Relaxed structures from a DFT study of the gas-phase silylation TaBr5 + SiHCl3 → Ta(SiCl3)Br4 + HBr

They can include metastable forms and fragments. Learned potentials proposed many of the starting structures.

A free molecule (4 Br, 3 Cl, 1 Si and 1 Ta atoms, singlet), relaxed in ωB97X-D3(BJ):
9
pbc="F F F"
Ta 0.304 -0.615 0.913
Br -1.825 -1.685 0.381
Br 1.687 -2.598 0.706
Br 2.121 1.018 0.888
Br -0.281 -0.188 3.197
Cl -2.378 0.947 -1.775
Si -0.515 0.932 -0.963
Cl 0.635 -0.565 -1.905
Cl 0.252 2.752 -1.441
